Relaxed structures: Fm-3m Cs2PtCl6(110) on F-43m ZnSe(110)

1 cell of Cs2PtCl6(110) on 3 of ZnSe(110), with [1-10] along [1-1-2]; the film is strained by −3.7% and −3.7% in the plane and +3.4% along its normal. The learned potential PET-MAD placed the film on the substrate, for up to three pairs of terminations. DFT then relaxed up to 6 Å on each side of the interface, with the rest of the substrate held and the rest of the film rigid, and the same atoms of each slab alone.

The interface (36 Cl, 12 Cs, 6 Pt, 30 Se and 30 Zn atoms), relaxed in r2SCAN+rVV10:
114
Lattice="3.9914 5.6447 0 -7.9828 5.6447 0 0 0 56" pbc="T T F"
Se -3.995 4.356 6.819
Se -0.003 4.356 6.819
Se -3.995 10.001 6.819
Zn -2 3.236 7.451
Zn 1.991 3.236 7.451
Zn -2 8.88 7.451
Zn -3.991 5.633 8.888
Zn 0.001 5.633 8.888
Zn -3.991 11.277 8.888
Se -5.988 7.052 8.989
Se -1.996 7.052 8.989
Se 1.995 7.052 8.989
Se -3.991 4.252 10.944
Se 0 4.252 10.944
Se -3.991 9.897 10.944
Zn -1.994 2.833 10.987
Zn 1.997 2.833 10.987
Zn -1.994 8.478 10.987
Zn 0 0 12.957
Se -1.996 1.411 12.957
Zn -3.991 5.645 12.957
Zn 0 5.645 12.957
Se -5.987 7.056 12.957
Se -1.996 7.056 12.957
Zn -1.996 2.822 14.953
Zn 1.996 2.822 14.953
Se -3.991 4.234 14.953
Se 0 4.234 14.953
Zn -1.996 8.467 14.953
Se -3.991 9.878 14.953
Zn 0 0 16.948
Se -1.996 1.411 16.948
Zn -3.991 5.645 16.948
Zn 0 5.645 16.948
Se -5.987 7.056 16.948
Se -1.996 7.056 16.948
Zn -1.996 2.822 18.944
Zn 1.996 2.822 18.944
Se -3.991 4.234 18.944
Se 0 4.234 18.944
Zn -1.996 8.467 18.944
Se -3.991 9.878 18.944
Se -1.993 1.417 20.924
Zn 0.005 5.64 20.945
Zn -7.977 5.65 20.912
Zn -4 5.668 20.913
Se -5.997 7.087 20.978
Se -1.986 7.066 20.96
Zn -1.993 2.85 22.91
Se -3.998 4.248 22.916
Se -3.983 9.822 22.881
Se -0.004 4.254 22.971
Zn -1.97 8.416 23.024
Zn 1.967 2.806 23.058
Zn 0.046 0.376 24.374
Zn -3.989 6.057 24.48
Zn -0.057 5.9 24.752
Se -1.98 1.482 24.878
Se -5.999 7.152 25.137
Se -2.022 7.215 25.125
Cl -1.292 3.131 27.301
Cl 0.597 5.686 27.293
Cl -2.303 5.801 28.935
Cs -0.418 8.692 28.896
Cl 1.515 3.099 29.047
Pt -0.397 4.445 28.989
Cs 3.631 5.875 28.991
Cl -1.379 3.129 30.659
Cl 0.57 5.857 30.656
Cl -5.409 5.806 30.976
Cl -3.312 8.78 30.981
Cs 1.556 3.114 32.644
Cl 3.707 5.827 32.64
Cs -2.315 5.856 32.646
Cl -0.464 8.776 32.648
Pt -2.369 10.123 32.644
Cl -5.425 5.814 34.31
Cl -3.316 8.796 34.312
Cl -1.321 3.149 34.68
Cl 0.567 5.811 34.678
Pt -0.378 4.48 36.35
Cl 1.525 3.132 36.35
Cl -2.284 5.825 36.352
Cs 3.645 5.87 36.353
Cs -0.413 8.735 36.351
Cl -1.32 3.151 38.023
Cl 0.563 5.814 38.022
Cl -5.42 5.811 38.389
Cl -3.317 8.794 38.391
Cs 1.583 3.091 40.062
Cl 3.704 5.825 40.063
Cs -2.342 5.87 40.064
Cl -0.471 8.777 40.061
Pt -2.373 10.125 40.061
Cl -5.425 5.814 41.733
Cl -3.316 8.796 41.734
Cl -1.321 3.149 42.102
Cl 0.567 5.811 42.1
Cl 1.532 3.129 43.773
Pt -0.375 4.479 43.77
Cl -2.281 5.827 43.778
Cs 3.667 5.856 43.77
Cs -0.43 8.749 43.769
Cl -1.321 3.146 45.445
Cl 0.566 5.817 45.443
Cl -5.41 5.821 45.826
Cl -3.323 8.776 45.823
Cs 1.606 3.076 47.476
Cl 3.699 5.831 47.488
Cs -2.355 5.883 47.487
Cl -0.462 8.773 47.491
Pt -2.374 10.122 47.497
Cl -5.428 5.81 49.158
Cl -3.316 8.791 49.158

The strained slab of Fm-3m Cs2PtCl6(110) alone (36 Cl, 12 Cs and 6 Pt atoms), relaxed in r2SCAN+rVV10:
54
Lattice="3.9914 5.6447 0 -7.9828 5.6447 0 0 0 35.84" pbc="T T F"
Cl -1.32 3.153 6.995
Cl 0.562 5.815 6.994
Pt -0.378 4.484 8.645
Cl 1.531 3.134 8.664
Cl -2.286 5.834 8.666
Cs 3.618 5.893 8.662
Cs -0.378 8.719 8.668
Cl -1.328 3.137 10.322
Cl 0.576 5.83 10.321
Cl -5.418 5.822 10.69
Cl -3.317 8.793 10.691
Cs 1.561 3.115 12.354
Cl 3.704 5.834 12.354
Cs -2.313 5.856 12.356
Cl -0.466 8.783 12.356
Pt -2.372 10.131 12.357
Cl -5.423 5.819 14.026
Cl -3.314 8.801 14.028
Cl -1.319 3.154 14.395
Cl 0.569 5.816 14.393
Cl 1.527 3.137 16.066
Pt -0.376 4.485 16.065
Cl -2.282 5.83 16.067
Cs 3.647 5.874 16.069
Cs -0.411 8.74 16.066
Cl -1.318 3.156 17.739
Cl 0.565 5.819 17.737
Cl -5.418 5.816 18.104
Cl -3.315 8.799 18.106
Cs 1.585 3.095 19.777
Cl 3.705 5.83 19.778
Cs -2.34 5.875 19.78
Cl -0.469 8.782 19.777
Pt -2.372 10.13 19.776
Cl -5.423 5.819 21.448
Cl -3.314 8.801 21.45
Cl -1.319 3.154 21.817
Cl 0.569 5.816 21.815
Cl 1.534 3.134 23.488
Pt -0.373 4.484 23.485
Cl -2.279 5.831 23.493
Cs 3.669 5.861 23.485
Cs -0.428 8.754 23.484
Cl -1.319 3.151 25.16
Cl 0.568 5.822 25.159
Cl -5.408 5.825 25.541
Cl -3.321 8.78 25.538
Cs 1.608 3.081 27.191
Cl 3.701 5.836 27.204
Cs -2.353 5.888 27.203
Cl -0.46 8.778 27.206
Pt -2.372 10.127 27.213
Cl -5.426 5.814 28.873
Cl -3.314 8.795 28.874
